Relaxed structures from a DFT study of an O dangling bond (backed by one Hf) near the interface of amorphous HfO2 on monolayer MoS2

They can include metastable forms and reference structures, such as a clean host or a free molecule. Learned potentials proposed many of the starting structures, and made any amorphous part.

A periodic cell (H15Hf92Mo32O192S64, charge -1), relaxed in HSE06+D3(BJ):
395
Lattice="12.6898 10.9897 0 -12.6898 10.9897 0 0 0 19.6023" pbc="T T T"
S 1.313 1.377 1.546
S -0.264 4.117 1.545
S -5.046 6.871 1.531
S -1.852 6.862 1.52
S 1.321 6.873 1.54
S 7.647 6.878 1.536
S -9.781 9.63 1.54
S -0.251 9.632 1.526
S -8.218 12.371 1.547
S -5.043 12.37 1.533
S 7.644 12.369 1.549
S -6.631 15.11 1.536
S -3.433 15.103 1.547
S -1.853 17.846 1.521
S 1.323 17.851 1.541
S -0.257 20.616 1.514
S -3.438 4.115 1.55
S 2.892 4.12 1.567
S 4.462 6.891 1.57
S -6.63 9.627 1.558
S -3.442 9.645 1.553
S 2.911 9.636 1.557
S 6.06 9.632 1.576
S 9.239 9.643 1.556
S -1.847 12.376 1.57
S 1.318 12.365 1.57
S 4.472 12.37 1.573
S 10.833 12.378 1.565
S -0.26 15.1 1.557
S 2.893 15.104 1.585
S 6.056 15.11 1.554
S 4.464 17.872 1.574
Mo -1.84 8.699 3.048
Mo -1.843 19.687 3.045
Mo -0.27 0.452 3.079
Mo -1.851 3.221 3.096
Mo 1.31 3.202 3.099
Mo -6.622 5.96 3.083
Mo -3.451 5.962 3.062
Mo -0.266 5.956 3.07
Mo 2.895 5.955 3.094
Mo 6.065 5.955 3.07
Mo -8.208 8.712 3.095
Mo -5.042 8.701 3.068
Mo 1.32 8.7 3.075
Mo 4.482 8.711 3.108
Mo 7.646 8.701 3.083
Mo -0.269 11.44 3.097
Mo -9.798 11.455 3.09
Mo -6.627 11.457 3.083
Mo -3.458 11.464 3.08
Mo 2.892 11.452 3.115
Mo 6.065 11.456 3.106
Mo 9.235 11.465 3.089
Mo -8.205 14.197 3.089
Mo -5.039 14.202 3.068
Mo -1.853 14.207 3.102
Mo 1.31 14.191 3.119
Mo 4.484 14.199 3.111
Mo 7.653 14.204 3.08
Mo -3.453 16.946 3.063
Mo -0.267 16.943 3.076
Mo 2.896 16.945 3.103
Mo 1.319 19.69 3.063
S 1.294 1.36 4.617
S -3.45 4.144 4.616
S -0.267 4.145 4.625
S 2.908 4.122 4.635
S -5.029 6.88 4.606
S -1.866 6.874 4.587
S 1.313 6.871 4.621
S 4.492 6.864 4.624
S 7.651 6.865 4.612
S -9.801 9.619 4.622
S -6.613 9.623 4.628
S -3.438 9.595 4.565
S -0.264 9.591 4.598
S 2.888 9.609 4.641
S 6.076 9.618 4.645
S 9.257 9.596 4.574
S 1.294 12.35 4.644
S -8.208 12.368 4.628
S -5.048 12.379 4.617
S -1.88 12.36 4.627
S 7.652 12.382 4.631
S 10.827 12.369 4.627
S -6.615 15.122 4.61
S -3.459 15.126 4.615
S -0.275 15.135 4.636
S 6.081 15.127 4.625
S -1.872 17.862 4.582
S 1.312 17.869 4.621
S 4.492 17.868 4.631
S -0.262 20.585 4.583
S 4.482 12.368 4.652
S 2.906 15.119 4.653
H 9.13 10.219 6.64
H -3.642 10.056 6.684
H -1.44 18.389 6.929
H -1.372 7.381 7.007
H -3.545 3.426 7.132
O -10.139 12.853 7.084
H -3.687 14.334 7.124
O 11.953 10.684 7.237
O 2.462 13.061 7.241
O -0.809 10.629 7.277
O -3.556 10.742 7.349
O 9.228 10.86 7.347
O -0.674 13.538 7.331
O -0.564 18.477 7.312
O -0.451 2.586 7.363
O -0.496 7.495 7.384
H 6.258 16.398 7.406
O -5.962 6.252 7.499
O 3.452 6.85 7.455
O 1.695 4.846 7.596
Hf -1.99 12.14 7.555
Hf 10.856 12.25 7.579
O -7.37 14.582 7.595
O 1.537 15.73 7.616
O 3.6 17.532 7.619
O -8.384 9.673 7.794
O 4.28 9.855 7.836
O 5.303 14.861 7.794
O -10.792 9.702 7.917
O -3.753 13.75 7.892
O 9.094 13.842 7.909
O 1.882 9.816 8.009
Hf 1.33 2.923 8.209
Hf 4.034 5.044 8.184
O 5.831 6.063 8.199
Hf -9.577 11.398 8.262
Hf 3.071 11.541 8.344
O -7.521 11.929 8.254
O 5.146 12.118 8.292
Hf 3.545 15.651 8.276
O -1.746 16.009 8.334
Hf -0.051 20.252 8.349
O -1.556 4.983 8.39
O 7.503 9.002 8.448
Hf 0.976 13.83 8.351
O -5.121 8.899 8.48
Hf -0.044 9.281 8.458
Hf 0.218 5.826 8.568
Hf -6.143 13.505 8.61
Hf 0.049 16.796 8.559
Hf 3.227 19.136 8.615
Hf 3.222 8.285 8.681
Hf 6.569 13.586 8.667
Hf -6.726 10.109 8.854
Hf 5.941 10.237 8.886
O 1.281 7.558 9.119
O 1.249 18.485 9.05
Hf -5.48 6.955 9.23
O 7.497 11.684 9.23
O 1.204 1.201 9.267
Hf 7.016 7.049 9.28
O -5.206 11.572 9.254
O 1.017 12.1 9.32
O -2.021 19.809 9.331
O 3.173 3.36 9.399
O -3.55 6.415 9.389
O -1.987 8.825 9.416
Hf -3.615 10.022 9.412
Hf 9.087 10.08 9.356
O -2.244 11.67 9.448
O 10.522 11.698 9.445
O -3.729 17.393 9.395
O 7.498 15.4 9.536
Hf -3.032 4.401 9.58
O -7.397 7.997 9.551
O 2.92 14.158 9.608
O -5.244 15.275 9.566
Hf -3.142 15.379 9.597
O 5.239 8.25 9.688
O 0.492 15.232 9.87
O 0.805 4.248 10.001
O 3.622 5.747 10.081
O 3.698 16.483 10.157
O -9.509 11.085 10.286
O 3.148 11.159 10.334
O 0.411 20.731 10.286
O -0.499 6.528 10.442
O 0.428 9.692 10.412
O -0.515 17.532 10.44
O -6.781 13.474 10.505
O 5.973 13.553 10.53
O -1.511 3.207 10.557
O -1.633 14.176 10.593
O 3.046 19.227 10.734
O 8.444 8.585 10.826
O -6.902 10.489 10.785
O 5.79 10.66 10.819
Hf -2.47 7.338 10.932
O 3.023 8.31 10.872
O -4.239 8.506 10.858
Hf -2.536 18.333 10.858
O -4.165 13.574 11.04
O 8.595 13.672 11
O -6.19 6.192 11.082
O 6.469 6.253 11.112
Hf -11.494 11.532 11.129
Hf 0.829 18.971 11.141
Hf 2.77 4.079 11.21
Hf 0.877 7.896 11.231
Hf 1.15 11.485 11.216
O -3.829 10.893 11.32
O 8.899 10.957 11.283
Hf -2.413 12.535 11.322
Hf 10.344 12.577 11.302
O -2.472 16.34 11.332
Hf 4.611 17.916 11.277
O -2.433 5.329 11.377
Hf 4.569 6.952 11.389
Hf -5.618 12.026 11.402
Hf 7.146 12.075 11.43
Hf 2.957 14.944 11.477
Hf -5.924 15.125 11.518
Hf -0.481 4.696 11.618
Hf 6.879 15.158 11.558
Hf -0.526 15.66 11.622
Hf -8.664 10.14 11.84
Hf 4.033 10.182 11.858
O 1.807 2.328 12.017
O 1.477 5.612 11.954
O 1.498 16.332 11.962
O -1.068 8.241 12.133
O 1.789 13.273 12.118
O -1.097 19.258 12.066
O -0.616 0.781 12.175
O 4.796 4.41 12.162
O -0.658 11.757 12.215
O 4.908 15.228 12.296
O -10.65 10.208 12.428
O -7.476 8.546 12.472
O 5.242 8.624 12.509
O 2.088 10.288 12.544
Hf 8.275 9.313 12.742
Hf -4.43 9.302 12.757
O -3.418 7.403 13.011
O -8.171 11.576 13.023
O -5.894 13.433 13.015
O 6.886 13.432 13.037
O -4.556 15.67 13
O -3.432 18.393 12.951
O 1.486 18.847 12.987
O -4.481 4.692 13.056
O 1.477 7.937 13.1
O 4.533 11.583 13.102
O 3.745 17.503 13.12
O -5.565 10.884 13.176
O 7.169 10.903 13.178
O -0.345 3.622 13.339
O 3.75 6.617 13.251
O -2.898 12.679 13.304
O 9.837 12.704 13.281
O -0.398 14.57 13.36
O -2.743 9.839 13.535
O 9.967 9.843 13.495
O 2.726 4.096 13.595
O -0.512 17.138 13.609
O -0.498 6.187 13.71
O 2.802 14.992 13.694
Hf 1.759 6.105 14.013
Hf 1.784 17.048 13.954
Hf -1.644 18.936 13.998
Hf 1.341 2.626 14.082
Hf -1.64 7.974 14.064
Hf -1.516 11.361 14.143
Hf 11.21 11.353 14.103
Hf 1.314 13.587 14.144
O -6.654 5.953 14.194
O 6.003 6.004 14.206
Hf -4.174 14.02 14.242
Hf -7.683 7.72 14.317
Hf 8.564 14.021 14.284
Hf 1.601 20.435 14.331
Hf 4.58 4.534 14.36
Hf -4.622 6.306 14.416
Hf 5.071 7.835 14.369
O -5.516 8.326 14.392
O 7.22 8.338 14.398
Hf 1.605 9.48 14.427
Hf -6.819 11.907 14.405
Hf 5.916 11.875 14.444
Hf 4.654 15.455 14.442
Hf -4.643 17.281 14.363
O -0.437 9.616 14.549
O -0.431 20.569 14.496
O -10.986 11.528 14.604
O 1.699 11.545 14.712
O -9.134 9.097 14.787
O 3.551 9.106 14.898
O 4.816 13.497 15.149
O -7.918 13.551 15.056
Hf -1.127 15.774 15.141
O -2.689 17.183 15.094
Hf -1.114 4.814 15.205
O -2.677 6.217 15.169
O -0.225 1.773 15.303
O 0.93 4.57 15.322
O -0.251 12.767 15.35
O 0.937 15.552 15.297
O 1.359 18.521 15.334
O -2.477 3.292 15.447
O 1.344 7.553 15.428
O -2.518 14.282 15.429
O -4.847 4.552 15.529
O 3.379 5.762 15.518
O -5.177 12.793 15.5
O 7.548 12.801 15.539
O -4.867 15.539 15.482
O 3.452 16.834 15.453
O -6.996 10.331 15.645
O 5.735 10.272 15.638
O -2.506 11.545 15.82
O 10.212 11.532 15.777
O -2.714 8.731 15.898
O 9.95 8.723 15.851
O 2.277 2.607 16.052
O 2.268 13.594 16.115
O -7.462 7.822 16.345
O 5.259 7.816 16.403
O -0.699 17.529 16.395
O -0.689 6.505 16.519
O 7.862 6.946 16.465
O -4.849 6.972 16.495
Hf -5.645 8.931 16.552
Hf 7.097 8.914 16.6
O -11.04 9.681 16.585
O -7.397 15.502 16.589
O 5.296 15.517 16.599
O 1.649 9.692 16.698
Hf -11.387 11.719 16.651
Hf 1.287 11.727 16.744
Hf -8.806 9.526 16.801
Hf 3.895 9.508 16.889
Hf -1.432 2.081 17.006
Hf -1.471 13.093 17.025
Hf -8.44 13.482 17.033
Hf -2.494 7.144 17.142
Hf 4.241 13.456 17.099
O -0.856 15.079 17.128
Hf -2.51 18.111 17.074
O -0.836 4.059 17.168
O -4.614 10.527 17.159
O 8.1 10.548 17.156
O -9.339 11.533 17.231
Hf 0.828 18.724 17.2
Hf 1.244 3.982 17.272
Hf -5.483 5.094 17.333
Hf 0.842 7.722 17.293
Hf 10.283 10.192 17.311
O 3.349 11.537 17.319
Hf 1.223 14.988 17.274
Hf -5.484 16.066 17.299
Hf -2.419 10.207 17.363
O -0.618 11.146 17.425
O 12.095 11.116 17.368
Hf 3.802 16.995 17.427
Hf 3.809 5.967 17.456
Hf -4.941 12.552 17.462
Hf 7.769 12.567 17.501
O 3.074 7.907 17.831
O 1.631 16.925 17.824
O 3.05 18.919 17.77
O 1.653 5.905 17.885
O -6.886 12.579 17.867
O 5.817 12.561 17.906
O -1.066 19.458 17.898
O 0.587 2.197 17.97
O 3.259 3.974 18.04
O -1.045 8.488 17.952
O 0.548 13.232 18.017
O 3.251 15.008 18.035
O -7.065 9.475 18.116
O 5.668 9.512 18.146
O -4.852 14.432 18.105
O -3.516 5.675 18.231
O 8.984 8.527 18.234
O -2.952 12.277 18.185
O 9.77 12.283 18.161
O 7.814 14.446 18.154
O -3.508 16.661 18.208
O -3.664 8.546 18.295
O -7.028 6.114 18.514
O 5.684 6.062 18.527
H -6.882 10.356 18.466
H 5.841 10.409 18.46
H -3.145 4.883 18.626
H -3.135 15.869 18.6
H -6.865 6.913 19.019
H 5.849 6.831 19.076
H -3.756 8.429 19.24
H 8.884 8.398 19.178
